Relaxed structures from a DFT study of benzotriazole adsorbed on bare α-Al2O3(0001)

They can include metastable forms and reference structures, such as a clean host or a free molecule. Learned potentials proposed many of the starting structures, and made any amorphous part.

A slab (Al56C6H5N3O84), relaxed in r2SCAN+rVV10 with the first 35 atoms held:
154
Lattice="12.5758 0 0 -6.2879 10.891 0 0 0 28" pbc="T T F"
Al 0.001 0 5
Al 8.085 1.556 5
Al 3.594 3.112 5
Al -0.897 4.668 5
Al 7.187 6.224 5
Al 2.696 7.78 5
Al -1.796 9.335 5
O 11.002 0.59 5.137
O 1.299 1.069 5.137
O 3.871 1.453 5.137
O 6.511 2.146 5.137
O 9.383 2.625 5.137
O -0.621 3.009 5.137
O 2.019 3.702 5.137
O 4.892 4.181 5.137
O 7.464 4.565 5.137
O -2.472 5.258 5.137
O 0.401 5.737 5.137
O 2.972 6.121 5.137
O 5.612 6.814 5.137
O -4.091 7.293 5.137
O -1.519 7.677 5.137
O 1.121 8.369 5.137
O 3.994 8.848 5.137
O 6.565 9.233 5.137
O -3.37 9.925 5.137
O -0.498 10.404 5.137
O 2.074 10.789 5.137
Al 5.391 1.038 6.002
Al 0.899 2.594 6.002
Al 8.984 4.149 6.002
Al 4.492 5.705 6.002
Al 0.001 7.261 6.002
Al -4.49 8.817 6.002
Al 3.594 10.373 6.002
Al 2.698 0.523 6.281
Al 10.781 2.078 6.285
Al 6.288 3.63 6.284
Al 1.796 5.185 6.286
Al -2.692 6.737 6.284
Al 5.387 8.298 6.285
Al 0.9 9.855 6.285
O 4.27 0.049 7.285
O 6.793 0.558 7.283
O 9.596 0.932 7.287
O -0.221 1.624 7.275
O 2.295 2.115 7.268
O 5.104 2.489 7.271
O 7.871 3.179 7.282
O 10.377 3.679 7.279
O 0.606 4.05 7.277
O 3.384 4.735 7.272
O 5.894 5.228 7.281
O 8.69 5.614 7.294
O -1.114 6.285 7.283
O 1.404 6.784 7.286
O 4.206 7.161 7.283
O 6.973 7.839 7.29
O -3.086 8.342 7.283
O -0.28 8.707 7.275
O 2.487 9.396 7.286
O 5.011 9.892 7.3
O -4.786 10.26 7.279
Al 0.005 0.029 8.178
Al 8.084 1.562 8.179
Al 3.588 3.111 8.158
Al -0.902 4.664 8.182
Al 7.17 6.214 8.195
Al 2.699 7.777 8.184
Al -1.772 9.324 8.177
Al -4.489 8.812 8.516
Al 5.392 1.038 8.598
Al 0.898 2.609 8.61
Al 8.984 4.154 8.588
Al 4.485 5.7 8.586
Al 0.007 7.251 8.586
Al 3.596 10.371 8.588
O 1.103 0.955 9.442
O 3.871 1.67 9.429
O 2.208 3.617 9.433
O 8.373 0.101 9.486
O 11.186 0.465 9.486
O 6.694 2.037 9.467
O 9.2 2.537 9.489
O -0.627 3.225 9.463
O 4.714 4.087 9.477
O 7.477 4.78 9.492
O -2.305 5.149 9.488
O 0.215 5.64 9.488
O 2.984 6.329 9.486
O 5.778 6.689 9.483
O 8.3 7.25 9.521
O -1.498 7.883 9.475
O 1.291 8.257 9.488
O 3.815 8.758 9.494
O -3.254 9.793 9.512
O -0.694 10.291 9.463
O 6.654 9.405 9.567
Al 2.695 0.569 10.428
Al 10.796 2.083 10.489
Al 6.273 3.61 10.485
Al 1.788 5.158 10.487
Al -2.676 6.739 10.507
Al 5.379 8.283 10.52
Al 0.886 9.862 10.482
Al 3.583 3.11 10.725
Al 0.005 0.041 10.785
Al 8.071 1.553 10.76
Al -0.882 4.648 10.77
Al 7.171 6.209 10.797
Al 2.684 7.774 10.765
Al -1.79 9.346 10.767
Al -4.508 8.816 11.242
O 2.418 2.031 11.507
O 4.093 0.006 11.566
O 6.939 0.453 11.622
O 9.599 1.143 11.624
O -0.382 1.555 11.624
O 5.092 2.672 11.614
O 7.673 3.073 11.637
O -2.017 3.556 11.635
O 0.625 4.221 11.632
O 3.189 4.621 11.623
O 6.051 5.096 11.643
O 8.706 5.799 11.627
O -1.291 6.181 11.634
O 1.572 6.662 11.628
O 4.199 7.359 11.643
O 6.782 7.747 11.612
O -2.929 8.241 11.591
O -0.283 8.924 11.65
O 2.286 9.304 11.63
O 5.171 9.797 11.628
Al 8.981 4.14 11.726
Al 0 7.258 11.749
Al 3.59 10.373 11.732
O -4.747 10.489 11.653
Al 4.478 5.697 11.751
Al 5.382 1.04 11.983
Al 0.896 2.598 12.091
H 1.967 0.226 13.118
N 2.257 0.914 13.885
N 1.546 2.07 13.952
H -1.558 10.28 14.015
C 4.706 0.436 14.292
C 3.506 1.174 14.317
N 2.245 3.025 14.495
H 6.807 0.605 14.621
C 5.857 1.124 14.662
C 3.484 2.521 14.733
C 5.829 2.476 15.083
C 4.65 3.179 15.151
H 6.762 2.959 15.338
H 4.616 4.215 15.46

A slab (Al56C6H5N3O84), relaxed in r2SCAN+rVV10 with the first 35 atoms held:
154
Lattice="12.5758 0 0 -6.2879 10.891 0 0 0 28" pbc="T T F"
Al 0.001 0 5
Al 8.085 1.556 5
Al 3.594 3.112 5
Al -0.897 4.668 5
Al 7.187 6.224 5
Al 2.696 7.78 5
Al -1.796 9.335 5
O 11.002 0.59 5.137
O 1.299 1.069 5.137
O 3.871 1.453 5.137
O 6.511 2.146 5.137
O 9.383 2.625 5.137
O -0.621 3.009 5.137
O 2.019 3.702 5.137
O 4.892 4.181 5.137
O 7.464 4.565 5.137
O -2.472 5.258 5.137
O 0.401 5.737 5.137
O 2.972 6.121 5.137
O 5.612 6.814 5.137
O -4.091 7.293 5.137
O -1.519 7.677 5.137
O 1.121 8.369 5.137
O 3.994 8.848 5.137
O 6.565 9.233 5.137
O -3.37 9.925 5.137
O -0.498 10.404 5.137
O 2.074 10.789 5.137
Al 5.391 1.038 6.002
Al 0.899 2.594 6.002
Al 8.984 4.149 6.002
Al 4.492 5.705 6.002
Al 0.001 7.261 6.002
Al -4.49 8.817 6.002
Al 3.594 10.373 6.002
Al 2.693 0.518 6.285
Al 10.782 2.074 6.286
Al 6.292 3.628 6.283
Al 1.792 5.186 6.282
Al -2.693 6.742 6.285
Al 5.394 8.303 6.285
Al 0.899 9.856 6.284
O 4.278 0.066 7.282
O 6.789 0.568 7.283
O 9.593 0.935 7.283
O -0.217 1.615 7.278
O 2.297 2.11 7.273
O 5.099 2.507 7.294
O 7.868 3.174 7.281
O 10.38 3.674 7.275
O 0.613 4.047 7.275
O 3.388 4.73 7.278
O 5.895 5.232 7.286
O 8.699 5.601 7.278
O -1.108 6.286 7.278
O 1.418 6.785 7.293
O 4.199 7.157 7.286
O 6.963 7.828 7.294
O -3.091 8.337 7.283
O -0.284 8.713 7.284
O 2.477 9.403 7.28
O 4.995 9.895 7.282
O -4.781 10.258 7.277
Al 0.004 -0.001 8.181
Al 8.086 1.561 8.181
Al 3.567 3.102 8.173
Al -0.898 4.662 8.171
Al 7.207 6.21 8.192
Al 2.698 7.805 8.189
Al -1.798 9.337 8.177
Al 4.494 5.707 8.51
Al 5.392 1.044 8.588
Al 0.889 2.587 8.613
Al 8.992 4.144 8.589
Al 0.002 7.258 8.582
Al -4.497 8.816 8.591
Al 3.598 10.384 8.59
O -0.633 3.221 9.448
O 2.214 3.595 9.44
O 8.369 0.105 9.48
O 11.177 0.48 9.484
O 1.112 0.953 9.456
O 3.885 1.677 9.472
O 6.682 2.042 9.486
O 9.2 2.529 9.483
O 7.486 4.771 9.475
O -2.297 5.147 9.475
O 0.221 5.643 9.466
O 3.036 6.285 9.533
O 5.734 6.671 9.526
O 8.289 7.192 9.483
O -1.505 7.882 9.478
O 1.305 8.242 9.488
O 3.8 8.761 9.474
O 6.571 9.433 9.484
O -3.198 9.813 9.479
O -0.681 10.313 9.478
O 4.704 4.166 9.551
Al 2.675 0.534 10.482
Al 10.804 2.077 10.489
Al 6.309 3.628 10.515
Al 1.766 5.15 10.467
Al -2.686 6.733 10.477
Al 5.387 8.322 10.509
Al 0.901 9.858 10.48
Al -0.886 4.644 10.75
Al 0.009 0.027 10.768
Al 8.095 1.555 10.761
Al 3.561 3.087 10.767
Al 7.205 6.217 10.795
Al 2.696 7.786 10.795
Al -1.8 9.34 10.755
Al 4.507 5.703 11.201
O 6.966 0.449 11.625
O 9.611 1.143 11.629
O -0.381 1.542 11.629
O 2.427 2.008 11.593
O 5.099 2.688 11.623
O 7.697 3.072 11.642
O -2.009 3.557 11.632
O 0.633 4.202 11.564
O 3.195 4.642 11.631
O 6.066 5.111 11.604
O 8.725 5.802 11.638
O -1.289 6.177 11.616
O 1.567 6.656 11.626
O 4.225 7.352 11.597
O 6.799 7.755 11.624
O -2.91 8.223 11.621
O -0.276 8.919 11.618
O 2.296 9.313 11.638
O 5.174 9.8 11.636
O -4.766 10.478 11.631
O -2.201 10.864 11.619
Al -0.004 7.258 11.747
Al 5.39 1.034 11.766
Al 8.994 4.143 11.784
Al -4.482 8.822 11.768
Al 3.599 10.38 11.787
Al 0.887 2.584 12.117
H 2.643 4.432 13.091
N 1.298 3.098 13.97
N 2.206 4.091 14.014
N 0.866 2.779 15.151
C 2.381 4.445 15.301
H 3.839 6.055 15.358
C 3.182 5.407 15.923
C 1.514 3.597 16.027
C 3.077 5.48 17.295
C 1.425 3.688 17.422
H 3.673 6.208 17.831
H 0.761 3.041 17.979
C 2.215 4.635 18.034
H 2.182 4.744 19.11

A slab (Al56C6H5N3O84), relaxed in r2SCAN+rVV10 with the first 35 atoms held:
154
Lattice="12.5758 0 0 -6.2879 10.891 0 0 0 28" pbc="T T F"
Al 0.001 0 5
Al 8.085 1.556 5
Al 3.594 3.112 5
Al -0.897 4.668 5
Al 7.187 6.224 5
Al 2.696 7.78 5
Al -1.796 9.335 5
O 11.002 0.59 5.137
O 1.299 1.069 5.137
O 3.871 1.453 5.137
O 6.511 2.146 5.137
O 9.383 2.625 5.137
O -0.621 3.009 5.137
O 2.019 3.702 5.137
O 4.892 4.181 5.137
O 7.464 4.565 5.137
O -2.472 5.258 5.137
O 0.401 5.737 5.137
O 2.972 6.121 5.137
O 5.612 6.814 5.137
O -4.091 7.293 5.137
O -1.519 7.677 5.137
O 1.121 8.369 5.137
O 3.994 8.848 5.137
O 6.565 9.233 5.137
O -3.37 9.925 5.137
O -0.498 10.404 5.137
O 2.074 10.789 5.137
Al 5.391 1.038 6.002
Al 0.899 2.594 6.002
Al 8.984 4.149 6.002
Al 4.492 5.705 6.002
Al 0.001 7.261 6.002
Al -4.49 8.817 6.002
Al 3.594 10.373 6.002
Al 2.698 0.519 6.286
Al 10.782 2.071 6.281
Al 6.284 3.63 6.283
Al 1.799 5.186 6.286
Al -2.691 6.746 6.285
Al 5.389 8.301 6.285
Al 0.898 9.852 6.283
O 4.271 0.061 7.278
O 6.783 0.557 7.265
O 9.593 0.949 7.283
O -0.212 1.622 7.278
O 2.298 2.118 7.279
O 5.102 2.492 7.277
O 7.878 3.176 7.273
O 10.388 3.677 7.285
O 0.615 4.046 7.281
O 3.385 4.727 7.284
O 5.911 5.226 7.299
O 8.69 5.601 7.29
O -1.12 6.274 7.293
O 1.403 6.78 7.286
O 4.21 7.151 7.283
O 6.969 7.846 7.282
O -3.091 8.339 7.283
O -0.289 8.701 7.276
O 2.482 9.396 7.278
O 4.994 9.899 7.281
O -4.781 10.271 7.286
Al -0.003 0.007 8.179
Al 8.061 1.544 8.153
Al 3.595 3.104 8.18
Al -0.88 4.657 8.192
Al 7.189 6.249 8.192
Al 2.701 7.779 8.178
Al -1.793 9.335 8.179
Al 8.986 4.148 8.515
Al 5.381 1.032 8.61
Al 0.908 2.589 8.584
Al 4.496 5.697 8.585
Al -0.003 7.26 8.586
Al -4.491 8.829 8.589
Al 3.598 10.375 8.602
O 8.36 0.119 9.43
O 6.698 2.048 9.436
O -0.691 10.284 9.445
O 11.189 0.489 9.464
O 1.115 0.982 9.494
O 3.866 1.668 9.462
O 9.196 2.594 9.521
O -0.596 3.212 9.48
O 2.191 3.589 9.484
O 4.714 4.084 9.486
O -2.343 5.115 9.521
O 0.206 5.639 9.486
O 2.992 6.322 9.487
O 5.796 6.683 9.495
O 8.29 7.205 9.477
O -1.511 7.874 9.485
O 1.295 8.255 9.48
O 3.811 8.743 9.469
O 6.571 9.44 9.486
O -3.202 9.814 9.488
O 7.536 4.72 9.553
Al 2.713 0.521 10.491
Al 10.789 2.059 10.491
Al 6.265 3.587 10.501
Al 1.805 5.183 10.482
Al -2.697 6.764 10.507
Al 5.381 8.312 10.486
Al 0.891 9.865 10.457
Al 8.059 1.518 10.713
Al 3.606 3.09 10.765
Al -0.89 4.657 10.795
Al 7.186 6.233 10.799
Al 2.699 7.802 10.763
Al -1.783 9.363 10.765
Al 6.279 10.887 10.761
Al 8.978 4.146 11.235
O 6.907 0.447 11.532
O 9.588 1.104 11.561
O 2.479 1.999 11.636
O 5.118 2.657 11.619
O 7.699 3.046 11.646
O -2.033 3.542 11.6
O 0.633 4.248 11.637
O 3.197 4.623 11.624
O 6.063 5.1 11.63
O 8.716 5.802 11.602
O -1.288 6.195 11.626
O 1.585 6.676 11.625
O 4.216 7.367 11.634
O 6.784 7.763 11.641
O -2.907 8.245 11.631
O -0.267 8.925 11.623
O 2.302 9.33 11.618
O 5.148 9.793 11.627
O -4.774 10.481 11.633
O -2.182 10.877 11.628
O -0.405 1.513 11.653
Al 0.902 2.585 11.729
Al 4.489 5.701 11.721
Al 0.006 7.266 11.735
Al -4.484 8.826 11.759
Al 3.591 10.374 11.987
Al 5.378 1.028 12.086
H 7.539 2.37 13.216
N 7.378 1.603 13.928
N 6.131 1.064 13.974
H 10.272 1.424 14.005
C 9.658 0.58 14.293
C 8.254 0.658 14.326
N -0.13 10.754 14.478
H 4.992 10.109 14.563
C 3.916 10.231 14.607
C 1.173 10.447 14.705
C 3.116 9.125 14.998
C 1.749 9.224 15.079
H 3.607 8.186 15.214
H 1.127 8.384 15.361
